Relaxed crystal structures

NbSCl (P63mc), relaxed in HSE06+D3:
{"group": "P6_3mc", "cell": {"a": 3.216, "c": 12.18}, "sites": [["Nb", "2b", "1/3", "2/3", 0.25], ["S", "2b", "1/3", "2/3", 0.8781], ["Cl", "2b", "1/3", "2/3", 0.614]]}

NbSCl (Pnnm), relaxed in HSE06+D3:
{"group": "Pnnm", "cell": {"a": 12.162, "b": 5.582, "c": 3.231}, "sites": [["Nb", "4g", 0.2502, 0.3381, 0], ["S", "4g", 0.1223, 0.6736, 0], ["Cl", "4g", 0.3849, 0.6698, 0]]}

NbSCl (P-3m1), relaxed in HSE06+D3:
{"group": "P-3m1", "cell": {"a": 3.214, "c": 12.206}, "sites": [["Nb", "2d", "1/3", "2/3", 0.2441], ["S", "2d", "1/3", "2/3", 0.8838], ["Cl", "2d", "1/3", "2/3", 0.619]]}

NbWS3Cl (P3m1), relaxed in HSE06+D3:
{"group": "P3m1", "cell": {"a": 3.163, "c": 12.079}, "sites": [["Nb", "1b", "1/3", "2/3", 0.25], ["S", "1c", "2/3", "1/3", 0.3807], ["Cl", "1c", "2/3", "1/3", 0.1107], ["W", "1c", "2/3", "1/3", 0.7432], ["S", "1b", "1/3", "2/3", 0.615], ["S", "1b", "1/3", "2/3", 0.8711]]}

NbW2S5Cl (R3m), relaxed in HSE06+D3:
{"group": "R3m", "cell": {"a": 3.149, "c": 54.15}, "sites": [["Nb", "3a", 0, 0, 0], ["S", "3a", 0, 0, 0.6959], ["Cl", "3a", 0, 0, 0.6355], ["S", "3a", 0, 0, 0.0815], ["W", "3a", 0, 0, 0.7769], ["S", "3a", 0, 0, 0.1388], ["S", "3a", 0, 0, 0.858], ["W", "3a", 0, 0, 0.22], ["S", "3a", 0, 0, 0.9153]]}

NbW2S5Cl (Pm), relaxed in HSE06+D3:
{"group": "Pm", "cell": {"a": 5.459, "b": 3.153, "c": 18.106, "beta": 95.8}, "sites": [["Nb", "1a", 0, 0, 0], ["Nb", "1b", 0.5002, 0.5, 0.0008], ["S", "1a", 0.6945, 0, 0.0884], ["S", "1b", 0.1354, 0.5, 0.9124], ["Cl", "1b", 0.1992, 0.5, 0.0926], ["Cl", "1a", 0.6373, 0, 0.9083], ["S", "1a", 0.0829, 0, 0.2499], ["S", "1b", 0.5833, 0.5, 0.2497], ["W", "1a", 0.7784, 0, 0.3358], ["W", "1b", 0.2789, 0.5, 0.3359], ["S", "1a", 0.1408, 0, 0.4219], ["S", "1b", 0.6409, 0.5, 0.4219], ["S", "1a", 0.8601, 0, 0.5798], ["S", "1b", 0.3597, 0.5, 0.5799], ["W", "1a", 0.222, 0, 0.666], ["W", "1b", 0.7223, 0.5, 0.6658], ["S", "1a", 0.9176, 0, 0.752], ["S", "1b", 0.4178, 0.5, 0.7519]]}

NbW2S5Cl (P-3m1), relaxed in HSE06+D3:
{"group": "P-3m1", "cell": {"a": 3.148, "c": 36.093}, "sites": [["Nb", "2d", "1/3", "2/3", 0.0873], ["Cl", "2d", "1/3", "2/3", 0.9597], ["S", "2d", "1/3", "2/3", 0.8688], ["S", "2d", "1/3", "2/3", 0.2098], ["W", "2d", "1/3", "2/3", 0.7472], ["S", "2d", "1/3", "2/3", 0.2958], ["S", "2d", "1/3", "2/3", 0.6254], ["W", "2d", "1/3", "2/3", 0.4176], ["S", "2d", "1/3", "2/3", 0.5394]]}

Nb2Mo3S8Cl2 (R3m), relaxed in HSE06+D3:
{"group": "R3m", "cell": {"a": 3.153, "c": 89.642}, "sites": [["Nb", "3a", 0, 0, 0], ["Nb", "3a", 0, 0, 0.263], ["Mo", "3a", 0, 0, 0.7325], ["Mo", "3a", 0, 0, 0.4648], ["Mo", "3a", 0, 0, 0.8638], ["S", "3a", 0, 0, 0.6843], ["S", "3a", 0, 0, 0.912], ["S", "3a", 0, 0, 0.3821], ["S", "3a", 0, 0, 0.4163], ["S", "3a", 0, 0, 0.1144], ["S", "3a", 0, 0, 0.1486], ["S", "3a", 0, 0, 0.5134], ["S", "3a", 0, 0, 0.5476], ["Cl", "3a", 0, 0, 0.6477], ["Cl", "3a", 0, 0, 0.9486]]}

NbW2SeS4Cl (R3m), relaxed in r2SCAN+rVV10:
{"group": "R3m", "cell": {"a": 3.222, "c": 56.9}, "sites": [["Nb", "3a", 0, 0, 0], ["S", "3a", 0, 0, 0.6945], ["Cl", "3a", 0, 0, 0.6368], ["Se", "3a", 0, 0, 0.0833], ["W", "3a", 0, 0, 0.7799], ["S", "3a", 0, 0, 0.1402], ["S", "3a", 0, 0, 0.8612], ["W", "3a", 0, 0, 0.2217], ["S", "3a", 0, 0, 0.9155]]}

NbW2Se2S3Cl (R3m), relaxed in r2SCAN+rVV10:
{"group": "R3m", "cell": {"a": 3.245, "c": 57.264}, "sites": [["Nb", "3a", 0, 0, 0], ["S", "3a", 0, 0, 0.6941], ["Cl", "3a", 0, 0, 0.6372], ["Se", "3a", 0, 0, 0.0824], ["W", "3a", 0, 0, 0.7787], ["S", "3a", 0, 0, 0.1386], ["Se", "3a", 0, 0, 0.8603], ["W", "3a", 0, 0, 0.2233], ["S", "3a", 0, 0, 0.9166]]}

NbW2Se2S3Cl (Pm), relaxed in r2SCAN+rVV10:
{"group": "Pm", "cell": {"a": 5.616, "b": 3.245, "c": 19.299, "beta": 95.6}, "sites": [["Nb", "1a", 0, 0, 0], ["Nb", "1b", 0.5002, 0.5, 0.0001], ["S", "1a", 0.6943, 0, 0.082], ["S", "1b", 0.1941, 0.5, 0.0819], ["Cl", "1a", 0.6366, 0, 0.9119], ["Cl", "1b", 0.1378, 0.5, 0.9121], ["Se", "1a", 0.083, 0, 0.2463], ["Se", "1b", 0.5828, 0.5, 0.2462], ["W", "1a", 0.7789, 0, 0.3345], ["W", "1b", 0.2793, 0.5, 0.3346], ["S", "1a", 0.1387, 0, 0.4139], ["S", "1b", 0.6396, 0.5, 0.4141], ["S", "1a", 0.8618, 0, 0.5831], ["Se", "1b", 0.3578, 0.5, 0.573], ["W", "1a", 0.2215, 0, 0.662], ["W", "1b", 0.7212, 0.5, 0.662], ["Se", "1a", 0.9174, 0, 0.7507], ["S", "1b", 0.4148, 0.5, 0.7408]]}

NbW2Se2S3Cl (Pm), relaxed in HSE06+D3:
{"group": "Pm", "cell": {"a": 5.52, "b": 3.189, "c": 18.481, "beta": 95.74}, "sites": [["Nb", "1a", 0, 0, 0], ["Nb", "1b", 0.5003, 0.5, 0.0001], ["S", "1a", 0.6955, 0, 0.0854], ["S", "1b", 0.1953, 0.5, 0.0854], ["Cl", "1a", 0.6354, 0, 0.9089], ["Cl", "1b", 0.1372, 0.5, 0.9093], ["Se", "1a", 0.0811, 0, 0.2416], ["Se", "1b", 0.5808, 0.5, 0.2415], ["W", "1a", 0.7782, 0, 0.3338], ["W", "1b", 0.2787, 0.5, 0.3339], ["S", "1a", 0.1388, 0, 0.4167], ["S", "1b", 0.6404, 0.5, 0.4169], ["S", "1a", 0.8599, 0, 0.5778], ["Se", "1b", 0.3556, 0.5, 0.5679], ["W", "1a", 0.2207, 0, 0.6606], ["W", "1b", 0.7203, 0.5, 0.6605], ["Se", "1a", 0.9176, 0, 0.7528], ["S", "1b", 0.4153, 0.5, 0.7432]]}
